Relaxed structures: amorphous Ni65P21Co8B6

A learned potential made each cell by melting and quenching, and DFT then relaxed it at 0 K.

A cell of the glass, with its volume free (B6Co8Ni63P20), relaxed in r2SCAN:
97
Lattice="10.0781 0 0 0 10.0781 0 0 0 10.0781" pbc="T T T"
Ni 1.605 0.09 0.264
Ni 5.287 3.832 0.276
Ni 8.324 8.452 0.415
Ni 5.715 9.243 0.383
Ni 3.621 1.659 0.494
P 8.914 2.531 0.687
Ni 1.067 2.332 0.973
Ni 6.436 6.765 1.004
P 3.575 9.587 0.957
Ni 7.846 4.416 1.091
P 4.44 5.899 1.094
Ni 0.64 4.7 1.274
Ni 9.358 0.586 1.624
Ni 6.87 2.094 1.601
Ni 3.104 4.075 1.552
Co 0.408 8.402 1.575
Ni 2.508 6.876 1.786
P 7.071 9.965 1.85
P 4.758 2.69 2.02
Ni 8.761 6.461 1.967
B 0.632 6.499 2.116
Ni 4.668 8.003 2.357
Ni 4.844 0.554 2.513
Ni 5.734 4.781 2.546
Ni 2.498 9.311 2.831
Ni 9.203 2.92 2.872
P 1.397 3.501 2.905
Ni 8.393 8.676 2.928
P 7.949 4.793 3.288
Ni 1.227 1.37 3.4
P 0.26 9.497 3.418
Co 6.801 6.969 3.47
Ni 7.801 1 3.64
Ni 10.073 5.174 3.618
B 3.092 7.394 3.61
Ni 3.289 2.773 3.815
Ni 2.453 5.297 3.788
Ni 5.838 2.654 3.937
Ni 1.118 7.453 3.86
Co 6.245 9.25 4.004
Co 4.612 6.338 4.184
P 3.366 0.691 4.429
B 9.55 1.554 4.512
P 4.51 4.313 4.753
Ni 8.91 7.052 4.752
Co 3.875 8.715 4.837
Ni 0.625 3.186 4.972
Ni 6.693 4.815 4.984
Ni 9.062 9.569 5.232
Ni 1.47 9.857 5.241
Ni 8.115 2.772 5.271
P 6.473 1.122 5.391
P 0.942 5.806 5.516
P 5.63 7.624 5.465
Ni 2.663 4.317 6.028
Ni 2.832 6.833 6.033
Ni 9.143 4.927 6.149
Ni 2.435 1.832 6.164
Ni 5.032 2.863 6.368
Ni 7.233 6.69 6.394
Ni 0.577 7.894 6.386
Ni 6.882 9.164 6.411
Co 4.643 0.419 6.525
Ni 9.873 1.382 6.469
B 8.63 8.054 6.485
Ni 4.916 5.469 6.628
P 2.818 9.006 6.781
Ni 7.46 1.301 7.322
P 8.721 3.165 7.383
Co 0.825 3.36 7.412
Ni 4.652 7.909 7.463
B 3.7 1.776 7.649
Ni 1.333 5.663 7.713
Ni 1.165 9.993 7.787
B 3.427 6.169 7.912
Ni 8.847 9.414 7.93
Ni 7.442 5.087 8.023
Ni 9.192 6.848 7.98
P 5.698 3.915 8.189
Ni 3.521 3.828 8.251
P 6.04 9.758 8.348
Co 2.104 7.803 8.522
Ni 6.878 7.725 8.646
Ni 5.342 1.762 8.716
Ni 2.097 1.889 8.727
Ni 3.691 9.949 8.762
Ni 9.687 1.605 8.962
Ni 5.178 5.907 8.991
Ni 7.439 2.932 9.185
Ni 9.508 4.436 9.198
P 0.193 8.783 9.421
P 1.583 3.872 9.479
Ni 2.72 5.672 9.729
Ni 7.567 0.586 9.791
P 8.17 6.221 9.836
Ni 0.402 6.655 10.032
Ni 3.955 7.729 9.986

A cell of the glass, with its volume free (B6Co8Ni67P22), relaxed in r2SCAN:
103
Lattice="10.2869 0 0 0 10.2869 0 0 0 10.2869" pbc="T T T"
P 9.389 1.175 0.054
B 6.612 3.189 0.098
Ni 2.374 5.044 0.09
Ni 5.456 6.787 0.057
Co 3.153 2.589 0.323
Ni 4.262 8.857 0.374
Ni 2.146 0.265 0.656
Ni 4.984 4.326 0.666
Ni 0.044 5.119 0.658
Ni 7.777 6.606 0.84
Ni 9.953 7.526 0.977
Ni 2.107 8.012 1.13
Co 5.58 2.066 1.378
Ni 8.549 9.62 1.544
P 6.487 0.008 1.565
P 9.498 3.463 1.703
Ni 7.349 4.138 1.699
Ni 8.008 1.747 1.784
P 3.143 3.985 1.949
P 5.963 5.919 1.903
Ni 3.734 6.123 1.921
Ni 0.155 1.348 2.039
Ni 4.28 0.232 2.145
Co 6.432 8.158 2.337
P 2.308 9.681 2.642
Ni 2.513 1.877 2.697
Ni 1.288 6.383 2.72
P 8.613 7.658 2.702
Ni 1.086 3.939 2.81
Ni 9.268 5.438 2.779
Ni 0.168 8.939 2.869
Ni 5.342 4.185 3.133
Ni 4.028 8.269 3.085
P 4.593 1.917 3.645
B 2.969 6.708 3.632
Co 7.1 6.183 3.716
Co 8.866 0.398 3.796
Ni 9.284 2.884 3.768
Ni 6.129 10.19 3.79
Ni 6.753 2.321 3.895
B 1.012 2.303 4.05
Ni 1.174 0.382 4.148
Co 3.249 3.752 4.233
B 0.441 5.365 4.229
Ni 1.913 8.256 4.362
Ni 4.627 6.065 4.545
Ni 9.831 7.113 4.464
P 5.695 8.042 4.487
Ni 3.714 0.022 4.584
Ni 7.82 8.499 4.717
P 6.777 4.38 4.849
Ni 8.934 4.879 5.144
Ni 2.225 5.927 5.235
Ni 0.946 3.838 5.328
P 7.363 0.732 5.408
Ni 2.442 1.925 5.508
Ni 10.13 9.281 5.453
Co 10 1.54 5.667
Ni 4.874 2.069 5.83
Ni 3.84 8.079 5.966
Ni 7.8 2.848 6.07
Ni 6.54 6.698 6.166
Ni 5.904 9.352 6.306
P 8.698 7.432 6.478
P 1.67 7.862 6.489
Ni 1.837 10.096 6.597
P 4.016 0.226 6.733
Ni 3.195 4.026 6.707
Ni 0.233 6.177 6.664
Co 5.84 4.255 6.798
P 4.433 5.935 6.755
P 9.743 3.617 6.851
Ni 8.298 9.691 6.932
B 10.193 0.218 7.184
Ni 6.601 1.151 7.422
Ni 1.159 2.398 7.485
Ni 8.339 5.224 7.493
Ni 2.538 6.329 7.745
Ni 0.067 8.538 7.761
Ni 9.038 1.747 8.039
Ni 5.012 7.559 8.145
P 7.117 3.115 8.242
Ni 3.039 1.216 8.434
Ni 7.615 7.494 8.414
B 6.976 9.596 8.402
Ni 0.42 4.516 8.569
Ni 5.03 9.987 8.594
Ni 2.555 8.725 8.682
P 2.542 3.505 8.755
Ni 4.297 4.991 8.763
Ni 0.729 0.479 8.957
Ni 5.146 2.606 9.064
Ni 0.827 6.789 9.313
Ni 6.831 5.003 9.381
P 9.022 5.981 9.439
Ni 8.86 9.593 9.362
Ni 7.156 1.096 9.835
P 3.372 6.949 9.782
Ni 8.621 3.339 9.926
P 0.695 8.879 9.963
Ni 6.652 8.88 10.192
P 4.236 0.794 10.26
Ni 0.745 2.661 10.256

A cell of the glass, with its volume free (B6Co8Ni63P20), relaxed in r2SCAN:
97
Lattice="10.0822 0 0 0 10.0822 0 0 0 10.0822" pbc="T T T"
Ni 8.712 3.977 0.093
B 4.29 9.609 0.139
Ni 6.314 3.459 0.182
Ni 0.512 2.231 0.298
P 0.059 0.147 0.447
Co 8.202 1.417 0.449
Ni 1.72 4.268 0.417
Ni 3.764 2.844 0.494
Ni 7.551 7.315 0.65
Ni 10 6.26 0.747
P 7.503 9.49 0.814
Ni 2.832 6.401 0.853
Ni 2.733 8.741 1.471
Ni 5.174 8.369 1.557
Co 9.537 8.558 1.749
Ni 4.256 0.613 1.799
Ni 6.934 5.257 1.789
P 7.671 3.006 1.885
Ni 1.395 0.609 2.162
P 4.83 6.262 2.166
B 8.551 6.648 2.189
P 1.392 5.325 2.272
Ni 3.442 4.568 2.389
Ni 6.834 0.856 2.496
Ni 5.496 3.022 2.455
Ni 1.323 3.122 2.55
Ni 9.297 4.528 2.538
P 3.336 2.376 2.639
Ni 9.302 1.736 2.697
Co 7.339 8.488 2.954
P 1.234 8.611 3.054
Ni 2.77 6.864 3.227
Ni 0.154 6.686 3.293
P 5.32 9.544 3.468
P 8.478 0.086 3.897
Co 7.406 3.685 3.921
Ni 5.527 5.117 3.894
Ni 7.768 6.259 3.935
Ni 3.099 9.43 3.853
Ni 5.099 7.506 3.986
Ni 4.652 1.37 4.154
Ni 2.297 1.584 4.372
Ni 0.46 0.162 4.5
Ni 3.692 3.59 4.593
Ni 1.493 4.808 4.604
Ni 9.156 8.236 4.618
Ni 0.202 2.605 4.706
P 9.201 4.471 4.791
Ni 6.731 0.507 5.068
Ni 1.577 7.961 5.103
P 6.041 2.608 5.18
Ni 3.658 6.018 5.302
Co 6.93 8.131 5.615
B 2.02 3.033 5.687
Ni 4.584 9.464 5.693
Ni 9.924 6.242 5.786
P 5.76 6.341 5.822
Ni 8.168 2.548 6.024
Ni 7.692 5.294 6.173
Ni 5.4 4.254 6.301
Ni 2.045 0.057 6.444
Ni 3.643 1.978 6.448
Ni 8.702 9.865 6.373
P 0.128 1.35 6.501
P 1.889 6.226 6.491
Ni 0.245 3.925 6.721
P 8.603 7.562 6.879
Ni 3.152 7.999 6.937
Ni 2.758 4.297 6.992
P 6.241 9.516 7.141
Ni 6.038 1.716 7.268
Co 0.667 7.926 7.43
Ni 4.344 6.009 7.732
Co 6.71 6.896 7.865
Ni 1.583 2.266 7.976
Ni 7.229 3.905 8.012
B 4.922 7.85 8.012
Co 4.173 9.913 8.056
B 2.13 9.173 8.249
Ni 9.137 2.287 8.283
Ni 0.294 0.091 8.362
Ni 4.776 3.596 8.434
Ni 9.141 5.794 8.355
Ni 7.671 0.307 8.488
P 3.653 1.825 8.606
Ni 1.665 5.973 8.686
B 7.183 2.19 8.935
P 0.375 4.039 8.881
Ni 8.815 8.266 8.944
Ni 3.471 8.02 9.365
Ni 6.021 8.856 9.364
P 3.539 4.946 9.495
P 7.234 5.487 9.511
Ni 2.437 0.433 9.817
Ni 5.551 1.175 9.779
Ni 1.046 8.28 9.836
Ni 5.279 6.299 10.065

A cell of the glass, with its volume free (B6Co8Ni67P22), relaxed in r2SCAN:
103
Lattice="10.3128 0 0 0 10.3128 0 0 0 10.3128" pbc="T T T"
Ni 8.293 2.147 0.477
P 2.681 7.203 0.517
Ni 1.252 8.958 0.482
Ni 2.698 0.502 0.604
P 1.654 2.507 0.558
P 6.375 5.329 0.571
Ni 8.49 5.668 0.611
Ni 0.775 6.077 0.627
Ni 2.78 4.471 0.869
P 5.615 8.663 0.936
Ni 10.121 3.783 1.087
Ni 7.339 0.124 1.393
Ni 4.91 0.392 1.486
Ni 0.331 1 1.51
P 6.21 2.144 1.583
Co 3.549 2.36 1.788
Co 5.078 4.112 1.794
Ni 7.544 7.971 1.766
Ni 3.437 8.703 2.019
Ni 7.532 3.863 2.067
P 9.465 6.957 2.087
Ni 9.577 9.187 2.066
Co 5.576 6.653 2.191
P 1.366 5.021 2.483
Ni 3.249 6.345 2.463
P 9.224 2.408 2.563
Ni 1.135 7.569 2.619
P 1.475 9.784 2.684
Ni 1.319 2.832 2.8
B 7.839 9.533 3.024
Ni 7.808 5.977 3.147
Ni 5.692 9.101 3.08
Ni 5.146 2.201 3.523
Ni 3.294 4.174 3.472
Ni 9.842 4.327 3.548
Ni 3.553 0.273 3.581
Ni 9.209 0.608 3.735
B 4.388 7.702 3.675
B 2.995 2.226 3.843
Co 5.904 4.602 3.977
Ni 6.827 0.517 4.203
Ni 1.392 0.968 4.34
Ni 7.9 2.896 4.305
Ni 1.724 5.842 4.437
Ni 9.742 6.733 4.374
Ni 2.614 8.223 4.426
Ni 6.282 7.324 4.515
Ni 0.334 9.042 4.595
Ni 8.186 8.731 4.776
Ni 4.214 6.103 4.869
Ni 1.558 3.368 5.219
P 6.031 2.574 5.457
Ni 3.952 3.134 5.513
P 9.042 4.561 5.473
B 0.998 7.367 5.493
Ni 9.785 2.138 5.628
Ni 4.91 0.672 5.728
B 2.914 4.843 5.656
P 2.89 10.071 5.665
P 6.357 9.334 5.906
P 9.269 10.306 5.898
P 6.17 5.829 5.972
Co 4.393 8.47 5.988
Ni 8.249 6.462 6.325
Co 7.175 4.07 6.449
Ni 7.399 1.3 6.517
Ni 0.395 5.648 6.452
Ni 0.952 0.179 6.69
Ni 2.54 6.65 6.711
Ni 10.083 8.153 6.948
Ni 2.999 1.519 7.143
P 0.974 2.474 7.259
Ni 2.547 4.052 7.412
Ni 4.707 5.283 7.364
Co 7.945 9.377 7.396
Ni 9.47 3.707 7.466
Ni 6.218 7.511 7.453
Ni 5.169 2.608 7.561
Ni 2.808 9.369 7.81
Co 9.379 1.181 7.928
P 4.084 7.53 8.024
Ni 5.613 10.144 8.044
B 1.394 5.576 8.184
P 8.249 7.41 8.386
Ni 7.396 2.858 8.547
Ni 7.241 5.402 8.708
Ni 9.794 5.878 8.719
P 0.528 9.438 8.685
Ni 1.47 7.483 8.846
P 3.851 0.688 9.022
P 7.501 0.683 8.975
Ni 1.284 1.179 9.062
Ni 0.933 3.86 9.219
Ni 3.118 5.717 9.192
Ni 3.307 2.739 9.414
Ni 5.173 4.202 9.486
P 8.929 3.984 9.57
Ni 7.166 8.869 9.708
Ni 5.692 1.698 9.822
Ni 5.332 6.917 9.822
Ni 3.924 8.888 9.873
Ni 9.308 10.226 10.05
Ni 9.433 7.842 10.195

A cell of the glass, with its volume free (B6Co8Ni63P20), relaxed in r2SCAN:
97
Lattice="10.0814 0 0 0 10.0814 0 0 0 10.0814" pbc="T T T"
P 3.015 7.292 0.025
B 7.359 1.096 0.17
Ni 7.048 3.188 0.21
Ni 1.782 5.294 0.182
Ni 5.148 1.47 0.322
Ni 1.855 9.292 0.316
Ni 4.281 9.083 0.62
Co 9.14 1.59 0.843
P 9.16 3.7 0.784
Co 3.373 3.219 0.95
Co 6.331 6.653 1.163
P 3.174 1.007 1.291
Ni 3.907 5.739 1.334
P 5.466 3.875 1.524
Ni 8.143 9.664 1.634
Co 0.018 5.275 1.827
Ni 8.701 7.252 1.78
Ni 6.778 1.728 2.037
Ni 1.944 7.293 1.984
P 0.297 8.74 1.991
P 6.168 8.807 1.953
P 1.995 4.426 2.298
Ni 7.682 4.583 2.329
Ni 1.831 2.181 2.538
Ni 4.756 0.307 2.641
Ni 4.504 7.666 2.736
Ni 2.346 9.642 2.735
Ni 0.174 0.566 2.933
Ni 9.48 2.864 2.92
B 8.386 1.174 2.962
Ni 5.499 5.339 3.114
Ni 4.79 2.756 3.229
P 8.887 6.065 3.623
Ni 6.919 7.376 3.605
Ni 2.971 5.844 3.691
Ni 6.91 10.025 3.735
Ni 9.066 8.777 3.843
P 2.917 8.061 4.111
Ni 7.227 2.594 4.184
B 8.607 4.058 4.239
Co 0.512 4.638 4.193
Ni 2.708 3.525 4.319
Ni 0.821 7.149 4.306
B 5.29 1.097 4.399
Ni 3.167 1.101 4.475
P 4.567 4.521 4.833
Ni 8.959 1.002 4.887
Ni 0.979 2.032 4.946
Ni 4.751 9.206 4.871
Ni 7.091 5.094 4.972
Ni 1.203 9.583 5.048
Ni 4.883 6.74 5.111
Co 8.573 7.073 5.528
P 6.91 8.558 5.506
Ni 4.861 2.549 5.647
B 1.26 3.886 5.897
Ni 6.53 0.68 6.007
Ni 9.371 3.421 5.982
Ni 2.771 5.203 6.08
Ni 2.586 7.724 6.201
B 1.946 0.88 6.27
Ni 0.401 5.792 6.345
Ni 6.984 3.111 6.51
P 0.364 7.966 6.467
Ni 8.741 9.35 6.56
Ni 3.84 0.53 6.7
Ni 2.637 2.708 6.754
P 8.42 1.51 6.926
Ni 5.147 4.861 6.933
Ni 6.685 6.847 7.033
Ni 8.258 5.112 7.235
P 4.421 7.02 7.173
Ni 5.594 8.911 7.3
Ni 0.491 1.782 7.497
Ni 1.23 9.598 7.647
Ni 1.067 4.267 7.927
Co 9.019 7.159 8.002
Ni 4.651 2.635 8.096
P 6.677 4.069 8.341
Ni 6.694 1.519 8.396
Ni 3.235 5.747 8.416
Ni 3.371 8.69 8.39
Ni 1.314 7.191 8.513
P 4.783 0.327 8.618
Co 8.892 3.202 8.589
Ni 8.701 0.371 8.796
P 2.87 3.608 8.931
Ni 2.771 1.251 9.157
Ni 5.147 7.129 9.236
P 7.296 7.498 9.164
P 0.582 0.746 9.527
Ni 5.008 4.559 9.578
Ni 8.034 5.422 9.823
Ni 6.526 9.409 9.796
Ni 0.971 2.887 10.021
P 9.974 6.429 9.987
Ni 9.603 8.599 9.982

A cell of the glass, with its volume free (B6Co8Ni67P22), relaxed in r2SCAN:
103
Lattice="10.3044 0 0 0 10.3044 0 0 0 10.3044" pbc="T T T"
Co 4.695 1.075 0.048
Co 8.652 1.689 0.02
Ni 4.524 3.56 0.339
Ni 6.988 7.291 0.257
Ni 8.204 9.502 0.305
P 0.781 6.425 0.48
P 2.434 0.466 0.722
P 5.579 5.451 0.803
Ni 0.101 10.296 0.929
Ni 1.593 8.517 0.997
P 3.604 7.721 1.127
Ni 6.723 3.139 1.22
Ni 1.048 2.208 1.332
Co 6.688 0.719 1.484
P 2.821 3.493 1.649
Co 3.565 5.668 1.633
Co 9.411 7.608 1.619
Ni 9.078 3.588 1.768
Ni 7.526 5.541 1.783
Ni 4.636 9.58 1.836
Ni 0.946 4.637 1.912
P 6.739 8.788 1.857
P 9.378 1.501 2.088
Ni 4.569 1.975 2.3
Ni 5.612 6.944 2.437
Ni 1.34 6.87 2.691
Co 8.628 9.77 2.688
Ni 5.253 4.389 2.792
Ni 2.457 9.961 2.862
P 0.425 8.801 3.176
P 7.352 3.953 3.281
Ni 3.591 7.671 3.315
Ni 2.363 2.064 3.36
Ni 7.736 7.584 3.421
Ni 7.873 1.846 3.546
Ni 0.369 0.648 3.587
P 5.933 0.846 3.561
Ni 9.097 5.388 3.58
Ni 2.914 4.495 3.69
Ni 0.086 3.16 4.02
B 4.428 5.91 3.955
Ni 5.688 9.054 4.035
P 0.91 5.249 4.138
Ni 6.517 5.614 4.491
Co 4.068 0.742 4.635
Ni 5.792 2.84 4.658
Co 0.181 7.21 4.828
Ni 9.157 9.162 4.889
P 3.546 8.927 5.012
P 3.421 2.781 5.111
Ni 2.523 6.516 5.105
P 8.364 6.688 5.233
Ni 8.099 3.617 5.344
Ni 1.44 9.361 5.274
Ni 9.258 1.222 5.445
Ni 4.844 7.134 5.621
Ni 6.761 0.72 5.67
Ni 1.592 1.493 5.664
Ni 4.359 4.71 5.683
Ni 7.135 8.386 5.938
Ni 1.759 4.009 5.958
Ni 9.838 5.17 6.039
P 10.089 2.986 6.308
Ni 5.035 9.514 6.425
B 8.268 10.001 6.419
Ni 4.713 2.315 6.806
P 6.828 2.68 6.783
Ni 7.268 5.872 6.901
P 1.182 7.309 6.853
Ni 9.34 7.517 7.025
B 1.765 0.149 7.105
Ni 10.171 9.838 7.136
Ni 2.855 8.682 7.244
Ni 2.786 5.891 7.435
P 5.06 5.81 7.462
Ni 8.282 1.283 7.755
Ni 8.584 3.833 7.809
Ni 0.668 1.821 7.947
Ni 3.449 0.626 8.013
Ni 5.874 7.731 8.044
Ni 5.891 0.646 8.083
P 1.761 3.894 8.196
Ni 7.862 9.221 8.214
Ni 0.409 5.664 8.264
B 4.682 9.328 8.305
Ni 4.022 4.1 8.371
P 8.015 7.041 8.673
B 4.448 2.245 8.814
Ni 6.478 2.73 9.023
Ni 1.444 9.984 9.093
P 9.647 0.127 9.166
Ni 6.613 5.244 9.192
Ni 1.953 7.373 9.172
Ni 9.906 8.106 9.471
Ni 4.302 6.494 9.596
B 6.989 0.744 9.715
Ni 2.568 2.358 9.678
Ni 0.107 3.563 9.717
Ni 3.529 9.123 9.839
Ni 5.923 9.349 9.927
P 8.228 3.8 9.992
Ni 2.213 4.939 10.061
Ni 9.077 5.779 10.18
